Relaxed surfaces of IrSiS (P21/c)

Miller indices refer to the conventional cell with roughly a = 5.8 Å, b = 5.8 Å, c = 5.9 Å, beta = 112.0°. A slab's termination, or an adsorbate's site, needn't be the most stable one. Unless it was free, the lattice is the bulk crystal's, which may come from another functional.

A (100) slab (8 Ir, 8 S and 8 Si atoms), relaxed in r2SCAN with the first 12 atoms held:
24
Lattice="5.8635 0 0 0 5.8843 0 0 0 23.4821" pbc="T T F"
Si 0.734 2.938 9.795
Si 2.198 5.88 9.795
Ir 0.022 0.734 10.51
Ir 2.909 3.676 10.51
S 3.635 1.458 10.853
S 5.16 4.4 10.853
S 0.704 1.484 12.629
S 2.228 4.426 12.629
Ir 2.954 2.208 12.972
Ir 5.841 5.15 12.972
Si 3.666 0.004 13.687
Si 5.13 2.946 13.687
S 2.294 2.127 7.01
S 0.638 5.069 7.01
Ir 0.048 2.852 7.68
Ir 2.884 5.794 7.68
Si 5.126 0.584 8.062
Si 3.67 3.526 8.062
Si 2.194 2.358 15.42
Si 0.738 5.3 15.42
Ir 2.979 0.09 15.802
Ir 5.816 3.032 15.802
S 5.225 0.815 16.472
S 3.57 3.757 16.472

A (001) slab (8 Ir, 8 S and 8 Si atoms), relaxed in r2SCAN:
24
Lattice="5.8208 0 0 0 5.8635 0 0 0 24.0531" pbc="T T F"
S 0.495 0.697 7.464
Ir 2.77 0.085 7.776
Si 3.58 2.208 7.804
S 2.042 3.735 7.855
Ir 5.695 2.912 8.223
Si 4.923 5.162 8.531
Si 2.791 0.699 10
S 5.487 2.256 10.338
Ir 1.932 2.892 10.412
Ir 4.9 5.84 10.911
S 1.313 5.131 10.953
Si 3.986 3.673 11.367
Si 1.835 2.19 12.686
Ir 0.921 0.024 13.142
S 4.507 0.732 13.1
Ir 3.889 2.972 13.641
S 0.334 3.607 13.715
Si 3.03 5.164 14.053
Si 0.898 0.701 15.522
Ir 0.126 2.951 15.83
S 3.779 2.129 16.199
Si 2.24 3.655 16.249
Ir 3.051 5.779 16.277
S 5.325 5.166 16.59

A (11-1) slab (12 Ir, 12 S and 12 Si atoms), relaxed in r2SCAN:
36
Lattice="6.7128 0 0 -3.301 7.574 0 0 0 25.3034" pbc="T T F"
S 2.959 2.074 7.05
S 0.055 6.102 7.517
Si 3.348 4.187 7.861
Si 1.19 2.375 8.326
Ir 3.49 0.547 8.9
Ir -1.41 4.8 8.885
Ir 1.404 4.584 8.996
Ir -0.231 0.75 9.148
Si -1.726 7.009 9.566
S 1.645 6.775 9.956
Si 3.407 4.251 10.402
S -0.173 4.072 10.687
S 3.425 1.993 10.755
Si -0.094 1.784 11.226
S -1.606 6.938 11.821
Si 1.601 6.672 12.198
Ir 1.818 1.591 12.598
Ir 3.562 5.315 12.552
Ir 4.784 1.418 12.706
Ir -0.261 5.269 12.751
Si 1.7 3.911 13.105
S 4.907 3.645 13.482
Si -0.017 1.226 14.078
S 3.177 1.017 14.548
S 3.474 6.511 14.617
Si -0.106 6.332 14.902
S 1.656 3.809 15.347
Si 5.027 3.575 15.738
Ir 0.12 2.259 16.155
Ir 1.897 5.999 16.307
Ir 3.112 2.462 16.403
Ir -2.002 5.783 16.419
Si 5.412 0.634 16.978
Si -0.047 6.396 17.443
S 3.246 4.482 17.786
S 3.643 0.935 18.253

A (110) slab (12 Ir, 12 S and 12 Si atoms), relaxed in r2SCAN:
36
Lattice="5.8843 0 0 1.9922 8.0183 0 0 0 25.9791" pbc="T T F"
S 3.337 4.626 7.224
S 5.27 7.927 7.158
Ir 5.52 0.626 8.056
Si 4.997 5.878 8.125
Ir 1.279 4.822 8.202
Si 1.904 0.792 8.788
Si 1.998 6.751 9.199
Si 4.915 1.876 9.88
Ir 2.765 2.811 9.859
S 6.421 3.711 10.01
Ir 4.151 6.711 10.187
S 6.376 7.03 10.863
S 3.46 4.709 11.145
S 1.471 0.127 11.895
Ir 5.672 5.045 11.913
Si 2.929 1.898 12.031
Ir 5.146 0.888 12.099
Si 1.998 5.054 12.909
Si 5.878 2.965 13.07
Si 4.948 6.121 13.948
Ir 2.73 7.131 13.88
Ir 2.205 2.974 14.067
S 6.405 7.891 14.084
S 4.416 3.309 14.834
S 1.5 0.988 15.116
Ir 3.725 1.307 15.792
S 1.456 4.307 15.969
Ir 5.111 5.207 16.12
Si 2.961 6.142 16.1
Si 5.879 1.267 16.78
Si 5.973 7.226 17.191
Ir 6.598 3.196 17.777
Si 2.879 2.141 17.855
Ir 2.357 7.393 17.923
S 2.606 0.092 18.821
S 4.539 3.393 18.755
